Relaxed structures from a DFT study of TiCl4 adsorbed on hydroxylated anatase TiO2(001), with 4.7 terminal OH per nm²

They can include metastable forms and reference structures, such as a clean host or a free molecule. Learned potentials proposed many of the starting structures, and made any amorphous part.

A slab (Cl4H12O78Ti37), relaxed in r2SCAN+rVV10 with the first 63 atoms held:
131
Lattice="11.3252 0 0 0 11.3252 0 0 0 33" pbc="T T F"
H 8.209 0.358 5
H 1.219 0.565 5.51
H 5.074 3.08 5.616
O 7.602 0.597 5.709
H 11.316 2.146 5.725
O 0.296 0.587 5.818
O 3.492 0.589 5.821
H 3.692 1.567 5.768
H 7.426 2.144 5.76
O 11.254 3.138 5.788
O 4.137 3.077 5.883
O 7.269 3.125 5.881
O 0.017 5.879 6.621
O 3.733 5.895 6.627
O 7.56 5.909 6.598
O 11.28 9.149 6.622
O 3.805 9.166 6.598
O 7.571 9.197 6.658
Ti 11.31 4.165 7.205
Ti 3.755 10.856 7.22
Ti 7.536 10.867 7.233
Ti 3.772 4.221 7.28
Ti 7.527 4.213 7.252
Ti 11.322 10.812 7.269
Ti -0.001 7.499 7.414
Ti 3.772 7.538 7.405
Ti 7.549 7.511 7.417
O 9.453 11.131 7.65
O 5.666 11.151 7.643
O 1.909 3.917 7.657
O 9.411 4.004 7.693
O 5.644 4.198 7.778
O 5.663 7.532 7.775
O 9.434 7.519 7.785
O 1.884 7.566 7.78
O 1.871 10.9 7.752
O 3.765 3.738 9.233
O 7.541 3.722 9.218
O 11.323 3.737 9.187
O 7.551 11.246 9.197
O 11.315 11.25 9.237
O 3.781 11.277 9.204
O 3.774 7.502 9.328
O 7.546 7.479 9.333
O 11.324 7.494 9.337
Ti 1.874 3.714 9.639
Ti 9.431 3.734 9.633
Ti 5.655 11.305 9.639
Ti 9.438 11.298 9.65
Ti 5.659 3.75 9.663
Ti 1.887 7.501 9.727
Ti 5.658 7.518 9.728
Ti 9.437 7.51 9.728
Ti 1.89 11.271 9.658
O 1.877 1.839 10.058
O 5.665 1.846 10.059
O 9.434 1.844 10.06
O 1.883 5.615 10.093
O 5.657 5.631 10.125
O 9.435 5.617 10.103
O 1.894 9.389 10.119
O 5.66 9.404 10.093
O 9.427 9.398 10.096
O 1.89 11.277 11.638
O 5.659 11.29 11.635
O 9.424 11.286 11.638
O 1.879 3.726 11.668
O 5.606 3.744 11.675
O 9.486 3.739 11.662
O 1.887 7.507 11.701
O 5.64 7.52 11.688
O 9.45 7.509 11.686
Ti 5.693 9.414 12.049
Ti 9.394 9.407 12.048
Ti 1.881 1.833 12.087
Ti 5.61 1.854 12.067
Ti 9.477 1.856 12.067
Ti 1.886 5.584 12.106
Ti 5.619 5.616 12.108
Ti 9.475 5.603 12.1
Ti 1.885 9.407 12.053
O 7.542 1.882 12.395
O 7.544 9.4 12.449
O 11.307 9.447 12.45
O 0.01 1.805 12.491
O 3.754 1.814 12.498
O 7.547 5.616 12.49
O 0.012 5.656 12.542
O 3.76 5.658 12.549
O 3.784 9.448 12.456
O 1.877 1.601 14.025
O 5.642 1.76 14.012
O 9.448 1.769 13.999
O 5.687 9.306 14.029
O 9.402 9.302 14.026
O 1.881 9.421 14.01
O 1.885 5.701 14.107
O 9.442 5.741 14.082
O 5.658 5.763 14.094
Ti 7.537 1.864 14.301
Ti 3.784 9.425 14.348
Ti 11.305 9.423 14.341
Ti 7.548 5.473 14.399
Ti 7.544 9.569 14.439
Ti 3.762 1.456 14.512
Ti 11.319 1.454 14.506
O 7.532 3.712 14.534
Ti 0.012 6.035 14.542
Ti 3.757 6.04 14.549
O 7.55 11.286 14.56
O 0.02 7.71 15.065
O 3.744 7.715 15.078
O 3.83 11.063 15.105
O 11.244 11.063 15.099
O 7.558 7.473 15.256
O 3.739 2.502 15.912
O 11.312 2.489 15.923
H 3.761 3.478 16.099
H 11.318 3.469 16.098
O 3.82 5.079 16.116
O 11.28 5.076 16.113
O 7.682 1.834 16.428
H 7.969 1.032 16.883
H 7.998 2.614 16.901
H 4.247 5.499 16.877
H 10.89 5.518 16.882
Cl 7.637 5.093 16.987
Ti 7.58 7.457 17.008
Cl 7.525 9.831 16.982
Cl 5.561 7.396 18.001
Cl 9.611 7.49 17.983

A slab (Cl4H12O78Ti37), relaxed in r2SCAN+rVV10 with the first 63 atoms held:
131
Lattice="11.3252 0 0 0 11.3252 0 0 0 33" pbc="T T F"
H 8.209 0.358 5
H 1.219 0.565 5.51
H 5.074 3.08 5.616
O 7.602 0.597 5.709
H 11.316 2.146 5.725
O 0.296 0.587 5.818
O 3.492 0.589 5.821
H 3.692 1.567 5.768
H 7.426 2.144 5.76
O 11.254 3.138 5.788
O 4.137 3.077 5.883
O 7.269 3.125 5.881
O 0.017 5.879 6.621
O 3.733 5.895 6.627
O 7.56 5.909 6.598
O 11.28 9.149 6.622
O 3.805 9.166 6.598
O 7.571 9.197 6.658
Ti 11.31 4.165 7.205
Ti 3.755 10.856 7.22
Ti 7.536 10.867 7.233
Ti 3.772 4.221 7.28
Ti 7.527 4.213 7.252
Ti 11.322 10.812 7.269
Ti -0.001 7.499 7.414
Ti 3.772 7.538 7.405
Ti 7.549 7.511 7.417
O 9.453 11.131 7.65
O 5.666 11.151 7.643
O 1.909 3.917 7.657
O 9.411 4.004 7.693
O 5.644 4.198 7.778
O 5.663 7.532 7.775
O 9.434 7.519 7.785
O 1.884 7.566 7.78
O 1.871 10.9 7.752
O 3.765 3.738 9.233
O 7.541 3.722 9.218
O 11.323 3.737 9.187
O 7.551 11.246 9.197
O 11.315 11.25 9.237
O 3.781 11.277 9.204
O 3.774 7.502 9.328
O 7.546 7.479 9.333
O 11.324 7.494 9.337
Ti 1.874 3.714 9.639
Ti 9.431 3.734 9.633
Ti 5.655 11.305 9.639
Ti 9.438 11.298 9.65
Ti 5.659 3.75 9.663
Ti 1.887 7.501 9.727
Ti 5.658 7.518 9.728
Ti 9.437 7.51 9.728
Ti 1.89 11.271 9.658
O 1.877 1.839 10.058
O 5.665 1.846 10.059
O 9.434 1.844 10.06
O 1.883 5.615 10.093
O 5.657 5.631 10.125
O 9.435 5.617 10.103
O 1.894 9.389 10.119
O 5.66 9.404 10.093
O 9.427 9.398 10.096
O 1.889 11.273 11.63
O 5.661 11.298 11.635
O 9.425 11.291 11.646
O 1.875 3.719 11.673
O 5.621 3.736 11.675
O 9.488 3.734 11.659
O 1.887 7.504 11.699
O 5.647 7.522 11.689
O 9.437 7.51 11.683
Ti 5.687 9.418 12.047
Ti 1.888 1.828 12.069
Ti 5.623 1.858 12.073
Ti 9.479 1.869 12.062
Ti 1.882 5.587 12.117
Ti 5.634 5.619 12.108
Ti 9.471 5.614 12.105
Ti 1.875 9.401 12.053
Ti 9.389 9.409 12.052
O 7.559 1.875 12.43
O 3.774 9.437 12.448
O 0.009 1.774 12.473
O 3.762 1.815 12.498
O 3.77 5.643 12.542
O 7.547 5.601 12.485
O 7.539 9.41 12.453
O 11.3 9.405 12.451
O 0.007 5.64 12.551
O 1.875 1.529 13.997
O 5.642 1.776 14.033
O 9.391 9.3 14.03
O 1.878 9.444 14.008
O 5.675 9.367 14.005
O 9.494 1.874 14.056
O 1.901 5.754 14.086
O 5.668 5.792 14.088
O 9.419 5.799 14.063
Ti 7.552 1.883 14.332
Ti 3.773 9.433 14.343
Ti 7.554 5.501 14.418
Ti 11.295 9.381 14.351
Ti 7.531 9.585 14.44
Ti 3.762 1.448 14.498
Ti 11.32 1.417 14.469
Ti 3.762 6.057 14.527
O 7.52 3.736 14.558
Ti 11.323 6.03 14.559
O 7.631 11.315 14.577
O 0.032 7.741 15.121
O 3.767 7.736 15.073
O 3.828 11.078 15.112
O 11.229 11.069 15.077
O 7.521 7.55 15.254
O 0.307 2.482 15.944
O 3.59 2.499 15.912
O 11.273 5.038 16.002
H 3.701 3.482 16.054
H 11.313 4.046 16.072
O 3.824 5.057 16.071
H 1.226 2.459 16.258
O 7.505 1.854 16.455
H 4.244 5.48 16.839
Cl 6.938 9.87 16.919
H 7.344 1.047 16.962
H 7.351 2.64 16.994
Cl 7.793 5.19 16.963
Ti 7.436 7.532 17.017
Cl 9.357 7.915 18.041
Cl 5.452 7.175 18.052

A slab (Cl4H12O78Ti37), relaxed in r2SCAN+rVV10 with the first 63 atoms held:
131
Lattice="11.3252 0 0 0 11.3252 0 0 0 33" pbc="T T F"
H 8.209 0.358 5
H 1.219 0.565 5.51
H 5.074 3.08 5.616
O 7.602 0.597 5.709
H 11.316 2.146 5.725
O 0.296 0.587 5.818
O 3.492 0.589 5.821
H 3.692 1.567 5.768
H 7.426 2.144 5.76
O 11.254 3.138 5.788
O 4.137 3.077 5.883
O 7.269 3.125 5.881
O 0.017 5.879 6.621
O 3.733 5.895 6.627
O 7.56 5.909 6.598
O 11.28 9.149 6.622
O 3.805 9.166 6.598
O 7.571 9.197 6.658
Ti 11.31 4.165 7.205
Ti 3.755 10.856 7.22
Ti 7.536 10.867 7.233
Ti 3.772 4.221 7.28
Ti 7.527 4.213 7.252
Ti 11.322 10.812 7.269
Ti -0.001 7.499 7.414
Ti 3.772 7.538 7.405
Ti 7.549 7.511 7.417
O 9.453 11.131 7.65
O 5.666 11.151 7.643
O 1.909 3.917 7.657
O 9.411 4.004 7.693
O 5.644 4.198 7.778
O 5.663 7.532 7.775
O 9.434 7.519 7.785
O 1.884 7.566 7.78
O 1.871 10.9 7.752
O 3.765 3.738 9.233
O 7.541 3.722 9.218
O 11.323 3.737 9.187
O 7.551 11.246 9.197
O 11.315 11.25 9.237
O 3.781 11.277 9.204
O 3.774 7.502 9.328
O 7.546 7.479 9.333
O 11.324 7.494 9.337
Ti 1.874 3.714 9.639
Ti 9.431 3.734 9.633
Ti 5.655 11.305 9.639
Ti 9.438 11.298 9.65
Ti 5.659 3.75 9.663
Ti 1.887 7.501 9.727
Ti 5.658 7.518 9.728
Ti 9.437 7.51 9.728
Ti 1.89 11.271 9.658
O 1.877 1.839 10.058
O 5.665 1.846 10.059
O 9.434 1.844 10.06
O 1.883 5.615 10.093
O 5.657 5.631 10.125
O 9.435 5.617 10.103
O 1.894 9.389 10.119
O 5.66 9.404 10.093
O 9.427 9.398 10.096
O 1.899 11.291 11.642
O 5.657 11.292 11.621
O 9.418 11.293 11.632
O 1.872 3.719 11.669
O 5.661 3.729 11.693
O 9.44 3.727 11.679
O 1.879 7.506 11.697
O 5.652 7.52 11.691
O 9.439 7.513 11.687
Ti 1.89 9.406 12.036
Ti 5.652 9.415 12.029
Ti 9.421 9.413 12.025
Ti 1.9 1.844 12.098
Ti 5.661 1.845 12.095
Ti 9.423 1.86 12.09
Ti 1.882 5.587 12.113
Ti 5.657 5.6 12.125
Ti 9.432 5.599 12.12
O 3.769 9.424 12.432
O 7.541 9.398 12.424
O 11.317 9.443 12.419
O 3.776 1.843 12.534
O 7.552 1.824 12.512
O 11.317 1.816 12.524
O -0.001 5.632 12.546
O 3.762 5.628 12.541
O 7.548 5.621 12.56
O 5.681 1.55 14.026
O 1.882 1.62 14.045
O 5.652 9.419 13.981
O 9.432 9.407 13.98
O 1.877 9.464 13.986
O 9.419 1.656 14.061
O 1.873 5.776 14.084
O 5.639 5.828 14.078
O 9.457 5.845 14.068
Ti 7.538 9.373 14.343
Ti 11.316 9.449 14.318
Ti 3.768 9.426 14.353
Ti 0.007 1.44 14.475
Ti 3.785 1.416 14.526
Ti 7.553 1.374 14.496
Ti 7.55 6.034 14.544
Ti 0.001 6.084 14.517
Ti 3.775 6.066 14.519
O 0.045 7.767 15.036
O 3.728 7.747 15.093
O 7.522 7.754 15.123
O 7.551 11.038 15.121
O 11.284 11.101 15.111
O 3.775 11.042 15.159
O 3.866 2.472 15.917
O 0.017 2.631 15.865
O 7.579 4.989 15.942
O 7.471 2.421 16.011
H 3.832 3.469 16.027
H 7.587 3.999 16.047
O 3.752 5.017 16.019
H 0.025 4.176 16.053
O 11.292 5.177 16.154
H 6.791 2.205 16.664
H 10.856 2.473 16.694
H 3.183 5.34 16.745
Cl 9.538 7.291 17.589
Cl 1.834 6.513 18.01
Ti 11.018 5.802 18.193
Cl 10.21 3.71 18.474
Cl 10.97 6.207 20.361

A slab (H12O78Ti36), relaxed in r2SCAN+rVV10 with the first 63 atoms held:
126
Lattice="11.3252 0 0 0 11.3252 0 0 0 29" pbc="T T F"
H 8.209 0.358 5
H 1.219 0.565 5.51
H 5.074 3.08 5.616
O 7.602 0.597 5.709
H 11.316 2.146 5.725
O 0.296 0.587 5.818
O 3.492 0.589 5.821
H 3.692 1.567 5.768
H 7.426 2.144 5.76
O 11.254 3.138 5.788
O 4.137 3.077 5.883
O 7.269 3.125 5.881
O 0.017 5.879 6.621
O 3.733 5.895 6.627
O 7.56 5.909 6.598
O 11.28 9.149 6.622
O 3.805 9.166 6.598
O 7.571 9.197 6.658
Ti 11.31 4.165 7.205
Ti 3.755 10.856 7.22
Ti 7.536 10.867 7.233
Ti 3.772 4.221 7.28
Ti 7.527 4.213 7.252
Ti 11.322 10.812 7.269
Ti -0.001 7.499 7.414
Ti 3.772 7.538 7.405
Ti 7.549 7.511 7.417
O 9.453 11.131 7.65
O 5.666 11.151 7.643
O 1.909 3.917 7.657
O 9.411 4.004 7.693
O 5.644 4.198 7.778
O 5.663 7.532 7.775
O 9.434 7.519 7.785
O 1.884 7.566 7.78
O 1.871 10.9 7.752
O 3.765 3.738 9.233
O 7.541 3.722 9.218
O 11.323 3.737 9.187
O 7.551 11.246 9.197
O 11.315 11.25 9.237
O 3.781 11.277 9.204
O 3.774 7.502 9.328
O 7.546 7.479 9.333
O 11.324 7.494 9.337
Ti 1.874 3.714 9.639
Ti 9.431 3.734 9.633
Ti 5.655 11.305 9.639
Ti 9.438 11.298 9.65
Ti 5.659 3.75 9.663
Ti 1.887 7.501 9.727
Ti 5.658 7.518 9.728
Ti 9.437 7.51 9.728
Ti 1.89 11.271 9.658
O 1.877 1.839 10.058
O 5.665 1.846 10.059
O 9.434 1.844 10.06
O 1.883 5.615 10.093
O 5.657 5.631 10.125
O 9.435 5.617 10.103
O 1.894 9.389 10.119
O 5.66 9.404 10.093
O 9.427 9.398 10.096
O 1.891 11.286 11.647
O 5.72 11.3 11.644
O 9.367 11.294 11.649
O 1.88 3.72 11.677
O 5.584 3.739 11.671
O 9.51 3.736 11.656
O 1.89 7.514 11.688
O 5.649 7.514 11.692
O 9.44 7.501 11.688
Ti 1.876 1.829 12.12
Ti 5.666 1.843 12.094
Ti 9.43 1.85 12.093
Ti 1.888 5.589 12.075
Ti 5.59 5.602 12.083
Ti 9.505 5.59 12.072
Ti 1.884 9.408 12.055
Ti 5.719 9.419 12.058
Ti 9.372 9.414 12.058
O 3.789 9.47 12.444
O 11.305 9.451 12.44
O 3.781 1.815 12.548
O 11.313 1.798 12.523
O 7.541 2.015 12.464
O 7.549 5.603 12.478
O 0.02 5.69 12.498
O 3.751 5.693 12.502
O 7.546 9.347 12.475
O 1.872 1.6 14.05
O 9.388 1.738 14.031
O 5.685 9.299 14.009
O 9.405 9.279 14.01
O 1.886 9.361 14.005
O 5.716 1.692 14.062
O 5.605 5.623 14.074
O 9.492 5.602 14.071
O 1.892 5.742 14.053
Ti 7.542 5.6 14.334
Ti 3.796 9.409 14.331
Ti 11.296 9.373 14.33
Ti 3.782 1.436 14.517
Ti 11.294 1.406 14.517
Ti 7.534 2.168 14.487
Ti 0.001 5.998 14.501
Ti 3.747 6.028 14.51
Ti 7.545 8.982 14.525
O 7.552 3.867 15
O 7.547 7.266 15.079
O 0.006 7.671 15.069
O 3.793 7.686 15.07
O 3.82 11.041 15.097
O 11.248 11.018 15.088
O 3.757 2.489 15.916
O 11.236 2.387 15.976
O 0.225 4.95 16.012
O 7.527 9.965 15.973
O 7.628 1.214 16.082
H 11.275 3.379 16.061
H 3.689 3.468 16.067
O 3.576 5.068 16.11
H 7.52 10.959 16.091
H 1.122 4.986 16.377
H 8.366 1.436 16.664
H 4.016 5.426 16.889
